Relaxed surfaces of Hf2Ta4Rh7Sb7 (P1)

Miller indices refer to the conventional cell with roughly a = 7.5 Å, b = 7.5 Å, c = 7.5 Å, alpha = 99.6°, beta = 99.6°, gamma = 99.6°. A slab's termination, or an adsorbate's site, needn't be the most stable one. Unless it was free, the lattice is the bulk crystal's, which may come from another functional.

A (10-1) slab (4 Hf, 14 Rh, 14 Sb and 8 Ta atoms), relaxed in r2SCAN with the first 17 atoms held:
40
Lattice="7.5639 0 0 -2.5338 9.448 0 0 0 25.8543" pbc="T T F"
Rh 2.53 1.637 10.89
Ta -1.265 8.782 10.898
Sb 3.856 4.062 11
Ta 2.52 6.773 11.73
Rh 3.782 9.119 11.725
Sb -0.063 2.104 11.765
Rh 0.09 7.256 12.488
Sb 3.833 0.068 12.58
Sb 5.096 7.321 13.274
Hf 2.486 2.708 13.431
Rh 3.577 5.158 13.451
Sb 1.062 5.374 14.138
Ta 6.328 0.651 14.223
Rh 0.015 2.9 14.365
Sb 5.057 3.467 14.955
Hf 0.003 8.104 15.035
Rh 3.862 1.042 15.093
Sb 5.987 2.917 7.397
Rh 4.914 0.405 7.834
Hf 1.226 7.396 7.822
Sb 2.317 0.695 8.283
Ta 5.028 5.306 8.587
Rh -1.212 7.598 8.642
Hf 1.257 3.329 9.152
Sb 3.825 8.119 9.163
Rh 2.547 5.735 9.325
Rh 6.268 3.596 9.945
Ta 5.007 1.331 10.035
Sb -0.027 5.908 10.24
Rh 4.925 8.363 15.746
Sb 1.226 1.215 15.945
Ta 3.705 6.104 15.869
Rh 1.299 6.348 16.628
Ta 0.067 4.018 16.689
Sb 2.491 8.851 16.898
Ta 3.781 2.078 17.376
Rh 5.066 4.252 17.365
Sb -1.292 6.618 17.392
Rh 1.394 2.468 18.189
Sb 2.62 4.751 18.359

A (103) slab (10 Hf, 35 Rh, 35 Sb and 20 Ta atoms), relaxed in r2SCAN with the first 20 atoms held:
100
Lattice="7.5639 0 0 2.5538 24.9595 0 0 0 24.1139" pbc="T T F"
Rh 6.327 6.128 11.871
Sb 8.839 23.095 11.916
Hf 1.234 7.065 12.048
Rh 1.278 9.823 12.02
Sb 3.876 15.937 12.037
Rh 6.259 17.122 12.046
Sb 6.388 19.732 12.005
Ta 6.358 24.937 12.03
Sb 1.309 1.718 12.114
Rh 3.792 2.66 12.071
Ta 6.309 3.553 12.072
Sb 6.249 8.836 12.121
Ta 3.748 10.705 12.087
Sb 8.646 12.535 12.061
Rh 3.597 13.253 12.122
Hf 8.859 17.806 12.062
Ta 3.812 21.369 12.084
Rh 3.891 23.983 12.062
Sb 3.805 5.367 12.172
Rh 8.946 20.484 12.243
Sb 8.804 12.594 7.387
Sb 3.673 5.406 7.545
Sb 6.226 9.181 7.467
Sb 3.684 16.113 7.498
Sb 6.138 19.542 7.51
Sb 8.707 23.181 7.526
Sb 1.29 1.715 7.641
Hf 3.658 21.239 7.738
Rh 6.227 6.53 7.825
Hf 1.255 7.231 7.791
Rh 3.926 13.318 7.81
Ta 6.344 14.248 7.786
Rh 3.935 23.97 7.787
Rh 3.688 2.646 7.875
Rh 1.367 9.911 7.871
Ta 3.832 10.79 7.871
Rh 6.353 16.819 7.864
Ta 8.76 17.829 7.85
Rh 8.743 20.319 7.862
Ta 6.343 24.897 7.852
Sb 7.544 5.251 9.715
Rh 7.577 13.272 9.704
Ta 5.083 7.141 9.823
Ta 7.577 10.689 9.849
Hf 2.518 14.229 9.815
Rh 2.489 16.959 9.848
Ta 5.01 17.795 9.842
Hf 2.621 24.891 9.798
Sb 5.161 1.896 9.858
Ta 2.561 3.582 9.857
Rh 2.555 6.224 9.894
Sb 2.566 8.896 9.926
Rh 5.032 9.868 9.902
Rh 4.86 20.379 9.92
Sb 5.195 22.982 9.87
Rh 7.522 24.251 9.887
Rh 7.707 2.641 9.983
Sb 7.511 15.929 10.021
Sb 2.395 19.636 9.956
Sb 5.098 12.558 10.051
Sb 5.185 12.602 14.106
Sb 7.578 15.959 14.087
Rh 7.639 23.935 14.13
Rh 7.48 2.732 14.176
Sb 7.377 5.402 14.172
Sb 2.624 8.795 14.231
Rh 4.977 9.998 14.227
Rh 2.604 16.84 14.249
Rh 5.043 20.491 14.249
Sb 4.954 1.675 14.324
Ta 2.458 3.576 14.306
Rh 2.3 6.15 14.316
Hf 7.633 10.655 14.337
Ta 2.575 14.204 14.317
Ta 5.098 17.785 14.251
Sb 2.603 19.478 14.253
Ta 7.613 21.347 14.301
Sb 5.138 23.184 14.297
Hf 10.11 24.912 14.31
Rh 7.696 13.361 14.434
Rh 6.274 6.351 16.243
Rh 6.345 16.816 16.227
Rh 3.591 2.85 16.264
Hf 6.159 3.731 16.321
Ta 1.112 7.12 16.293
Ta 3.84 10.728 16.27
Rh 3.92 13.298 16.288
Ta 6.375 14.237 16.347
Rh 8.932 20.41 16.274
Ta 3.794 21.323 16.295
Rh 3.724 23.896 16.344
Rh 1.371 9.749 16.358
Hf 8.847 17.693 16.384
Sb 8.81 23.078 16.509
Sb 0.989 1.868 16.588
Sb 6.245 19.604 16.587
Sb 3.547 5.533 16.71
Sb 6.179 9.082 16.66
Sb 8.836 12.535 16.728
Sb 3.76 16.026 16.662

A (11-1) slab (6 Hf, 21 Rh, 21 Sb and 12 Ta atoms), relaxed in r2SCAN with the first 28 atoms held:
60
Lattice="9.7637 0 0 2.9318 9.3322 0 0 0 29.652" pbc="T T F"
Sb 4.99 5.69 11.802
Rh 9.957 7.261 12.029
Ta 4.889 8.741 12.108
Sb 1.96 2.45 12.603
Rh 6.693 3.896 12.758
Ta 1.977 5.552 12.811
Rh 3.936 0.735 13.095
Sb 11.776 8.649 13.188
Hf 8.747 2.386 13.473
Sb 8.699 5.487 13.603
Rh 3.929 6.971 13.939
Hf 8.805 8.505 14.111
Sb 5.737 2.186 14.487
Rh 10.624 3.981 14.535
Ta 5.879 5.334 14.743
Sb 5.846 8.51 15.071
Rh 7.847 0.609 15.333
Sb 2.992 5.089 15.653
Rh 7.811 6.716 15.862
Ta 2.933 8.273 16.064
Sb 9.872 2.103 16.33
Rh 5.076 3.673 16.557
Ta 9.771 5.153 16.636
Sb 9.774 8.194 17.131
Rh 1.811 0.309 17.286
Ta 6.859 1.965 17.339
Rh 11.75 6.48 17.624
Sb 6.894 5.062 17.717
Rh 2.15 1.908 7.851
Rh 11.369 7.678 8.347
Sb 4.291 3.408 8.426
Sb 3.652 9.208 8.693
Hf 3.561 6.149 9.159
Rh 5.752 1.287 9.622
Hf 10.53 3.001 9.627
Ta 3.115 1.106 9.864
Sb 10.413 5.787 9.874
Rh 5.518 7.748 10.064
Ta 10.754 8.989 10.271
Sb 7.811 2.748 10.461
Rh 2.937 4.191 10.818
Sb 7.87 8.565 11.101
Rh 9.835 0.968 11.294
Ta 4.921 2.586 11.557
Sb 3.817 1.86 18.07
Hf 6.81 8.121 18.066
Rh 8.781 3.388 18.4
Hf 3.872 4.922 18.698
Rh 5.819 0.416 19.047
Sb 3.807 8.003 19.137
Ta 0.93 1.657 19.242
Sb 10.664 4.831 19.718
Rh 5.923 6.279 19.808
Sb 8.039 1.467 20.233
Rh 2.927 2.957 20.267
Ta 7.813 4.783 20.534
Ta 4.959 1.558 20.973
Sb 7.73 7.997 21.032
Sb 4.82 4.51 21.589
Rh 6.95 3.045 21.978

A (110) slab (6 Hf, 21 Rh, 21 Sb and 12 Ta atoms), relaxed in r2SCAN with the first 27 atoms held:
60
Lattice="7.5636 0 0 0.017 11.5656 0 0 0 29.8492" pbc="T T F"
Sb 1.298 5.789 11.981
Rh 2.339 10.753 12.217
Ta 3.845 4.159 12.538
Sb 7.439 9.941 12.536
Rh 1.289 3.302 12.915
Sb 6.329 2.341 13.17
Hf 2.521 8.32 13.248
Rh 7.546 7.422 13.675
Ta 1.29 0.829 13.922
Sb 4.993 6.609 14.012
Sb 3.882 10.849 14.426
Rh 6.478 11.533 14.4
Ta 7.555 4.943 14.597
Rh 5.16 4.059 14.754
Sb 2.579 3.41 15.292
Ta 6.351 9.101 15.284
Rh 3.852 8.496 15.57
Hf 5.061 1.654 15.951
Sb 1.401 7.428 15.98
Rh 2.522 0.801 16.241
Sb 0.036 0.012 16.698
Rh 1.077 4.976 16.934
Sb 6.177 4.164 17.253
Ta 2.6 9.948 17.255
Rh 0.044 9.091 17.632
Sb 5.084 8.13 17.886
Hf 1.259 2.543 17.965
Rh 3.579 5.119 7.714
Sb 1.216 4.011 7.809
Sb 0.296 8.244 8.524
Hf 3.801 2.567 8.637
Rh 1.35 1.597 9.07
Sb 6.259 0.846 9.204
Ta 2.541 6.655 9.27
Sb 5.184 5.096 9.749
Rh 0.19 5.727 9.651
Ta 1.332 10.678 9.867
Rh 6.525 9.866 10.111
Ta 0.076 3.271 10.526
Sb 3.838 9.16 10.453
Rh 5.098 2.74 10.861
Hf 6.319 7.458 11.191
Sb 2.704 1.604 11.295
Rh 3.777 6.556 11.568
Rh 6.288 1.666 18.398
Ta 0.071 6.728 18.61
Sb 3.727 0.809 18.808
Sb 2.717 5.116 19.115
Rh 5.299 5.773 19.18
Ta 6.412 10.708 19.346
Rh 3.96 9.846 19.447
Ta 4.9 3.28 19.954
Sb 1.278 9.269 20.124
Rh 2.302 2.7 20.194
Ta 0.099 4.233 20.241
Hf 3.792 7.522 20.588
Rh 1.168 6.573 20.749
Sb 7.5 1.348 20.896
Sb 6.14 6.231 21.778
Rh 6.18 3.484 21.958
